Relaxed structures from a DFT study of a free-standing 1 nm diameter [001] nanowire of TiSi2 (Fddd); with a the shortest axis and c the longest, 48 atoms per repeat

They can include metastable forms, forms that only their symmetry keeps from distorting, and reference structures, such as a clean host or a free molecule. Many lattices were held, and may come from another functional.

A wire (32 Si and 16 Ti atoms), relaxed in PBEsol:
48
Lattice="8.5245 0 0 0 20.7 0 0 -10.35 17.9267" pbc="T F F"
Si 6.727 4.181 4.504
Ti 2.197 4.12 4.887
Si 0.058 5.781 4.881
Si 4.548 4.605 5.468
Si 2.241 6.712 5.64
Si 1.71 1.791 5.93
Ti 6.201 2.247 6.093
Ti 0.093 8.061 6.212
Ti 6.453 6.047 6.339
Ti 8.483 3.648 6.373
Si 3.834 2.519 6.72
Si 2.426 8.983 6.66
Si 4.244 7.246 6.958
Si 1.984 4.797 7.246
Si 8.38 1.336 7.537
Si 6.339 8.507 7.474
Si 8.491 5.965 7.71
Si 6.53 3.889 7.887
Ti 4.244 4.8 8.309
Ti 4.13 9.421 8.431
Ti 1.985 2.426 8.488
Ti 2.1 7.1 8.493
Si 6.191 1.573 8.648
Si 8.377 8.296 8.777
Si 6.395 6.175 9.009
Si 8.521 3.722 9.132
Si 1.893 9.648 9.341
Si 4.317 7.08 9.718
Si 4.187 2.454 9.786
Si 2.109 4.712 9.855
Ti 8.305 1.445 10.251
Ti 0.024 6.11 10.371
Ti 6.36 8.394 10.363
Ti 6.358 3.761 10.491
Si 4.189 4.937 10.909
Si 3.888 9.114 10.927
Si 5.857 1.017 10.953
Si 0.283 8.814 11.083
Si 2.029 2.433 11.183
Si 2.066 7.146 11.391
Si 0.047 3.709 11.814
Si 6.66 6.333 11.982
Ti 4.384 2.531 12.36
Ti 4.329 7.137 12.371
Ti 2.3 4.761 12.499
Si 6.912 2.256 12.628
Si 5.005 4.791 13.099
Si 0.199 5.868 13.063

A wire (32 Si and 16 Ti atoms), relaxed in PBEsol:
48
Lattice="8.5245 0 0 0 20.7 0 0 -10.35 17.9267" pbc="T F F"
Si 6.769 4.182 4.524
Ti 2.256 4.138 4.896
Si 0.099 5.815 4.864
Si 4.615 4.58 5.513
Si 2.285 6.685 5.672
Si 1.756 1.812 5.9
Ti 6.269 2.157 6.046
Ti 6.508 6.104 6.323
Ti 0.148 8.082 6.265
Ti 0 3.663 6.36
Si 2.522 8.984 6.526
Si 3.91 2.473 6.735
Si 4.297 7.271 6.956
Si 1.991 4.81 7.26
Si 8.425 1.298 7.487
Si 6.491 8.5 7.603
Si 8.523 6 7.726
Si 6.533 3.877 7.802
Ti 4.263 4.792 8.304
Ti 4.198 9.441 8.339
Ti 2.017 2.421 8.461
Ti 2.116 7.138 8.487
Si 6.24 1.568 8.643
Si 1.808 9.739 8.797
Si 6.409 6.184 8.965
Si 0.001 3.691 9.066
Si 8.467 8.381 9.082
Si 4.319 7.015 9.685
Si 4.228 2.393 9.788
Si 2.116 4.676 9.841
Ti 8.377 1.39 10.149
Ti 6.249 8.411 10.342
Ti 6.408 3.788 10.432
Ti 0 6.001 10.385
Si 3.634 9.031 10.737
Si 4.206 4.889 10.919
Si 6.003 1.17 11.063
Si 2.034 2.345 11.176
Si 2.025 7.121 11.275
Si 0.058 3.688 11.807
Si 6.499 6.218 11.799
Si 8.095 8.175 11.985
Ti 4.262 7.134 12.338
Ti 4.327 2.518 12.358
Ti 2.276 4.767 12.458
Si 6.716 2.768 12.844
Si 0.43 6.312 13.066
Si 4.891 4.803 13.191

A wire (32 Si and 16 Ti atoms), relaxed in r2SCAN:
48
Lattice="8.5245 0 0 0 20.7 0 0 -10.35 17.9267" pbc="T F F"
Si 6.803 4.179 4.5
Si 0.072 5.819 4.9
Ti 2.252 4.138 4.964
Si 4.647 4.498 5.448
Si 2.272 6.692 5.635
Si 1.722 1.785 5.891
Ti 6.272 2.209 6.085
Ti 0.147 8.135 6.315
Si 2.62 8.965 6.264
Ti 0 3.697 6.425
Ti 6.478 6.039 6.368
Si 3.877 2.451 6.638
Si 4.296 7.259 6.949
Si 1.962 4.913 7.303
Si 8.452 1.32 7.514
Si 6.434 8.495 7.603
Si 8.492 6.046 7.812
Si 6.561 3.86 7.916
Si 1.541 9.832 8.143
Ti 4.262 4.789 8.301
Ti 4.092 9.451 8.316
Ti 2.046 2.489 8.432
Ti 2.108 7.247 8.462
Si 6.253 1.53 8.636
Si 6.389 6.204 9.014
Si 8.412 8.479 9.052
Si 0.032 3.743 9.153
Si 4.282 7.044 9.702
Si 4.228 2.394 9.779
Si 2.135 4.71 9.884
Ti 8.377 1.411 10.229
Ti 6.238 8.435 10.369
Ti 6.416 3.717 10.518
Ti 0 6.087 10.525
Si 3.679 9.094 10.757
Si 5.903 0.955 10.921
Si 4.242 4.896 10.953
Si 2.162 7.198 11.135
Si 2.092 2.353 11.177
Si 6.364 6.063 11.794
Si 0.113 3.621 11.88
Ti 4.435 2.502 12.359
Ti 4.264 7.185 12.413
Si 7.662 8.007 12.352
Ti 2.286 4.787 12.494
Si 6.986 2.157 12.604
Si 0.858 6.72 13.099
Si 4.846 4.801 13.257

A wire (32 Si and 16 Ti atoms, net moment 2.9 μB), relaxed in r2SCAN:
48
Lattice="8.5245 0 0 0 20.7 0 0 -10.35 17.9267" pbc="T F F"
Si 6.806 4.178 4.493
Si 0.067 5.815 4.919
Ti 2.255 4.127 4.971
Si 4.65 4.491 5.439
Si 2.277 6.678 5.615
Si 1.718 1.778 5.89
Ti 6.267 2.221 6.082
Si 2.659 8.94 6.22
Ti 0.161 8.136 6.311
Ti 0 3.7 6.431
Ti 6.475 6.024 6.377
Si 3.872 2.447 6.629
Si 4.31 7.243 6.956
Si 1.962 4.921 7.303
Si 8.457 1.342 7.524
Si 6.438 8.487 7.616
Si 8.494 6.055 7.824
Si 6.563 3.854 7.926
Si 1.508 9.839 8.036
Ti 4.263 4.786 8.299
Ti 4.074 9.454 8.318
Ti 2.049 2.505 8.427
Ti 2.115 7.26 8.446
Si 6.246 1.519 8.62
Si 6.394 6.208 9.024
Si 8.427 8.487 9.068
Si 0.032 3.751 9.167
Si 4.283 7.045 9.704
Si 4.214 2.407 9.774
Si 2.131 4.718 9.894
Ti 8.364 1.409 10.232
Ti 6.252 8.44 10.362
Ti 6.41 3.697 10.523
Ti 0.001 6.102 10.548
Si 3.734 9.106 10.783
Si 5.867 0.932 10.887
Si 4.243 4.898 10.957
Si 2.179 7.225 11.117
Si 2.087 2.371 11.182
Si 6.347 6.034 11.808
Si 0.098 3.636 11.898
Ti 4.451 2.504 12.368
Ti 4.265 7.201 12.441
Si 7.601 7.968 12.4
Ti 2.273 4.786 12.496
Si 7.018 2.07 12.565
Si 0.914 6.785 13.088
Si 4.791 4.819 13.283
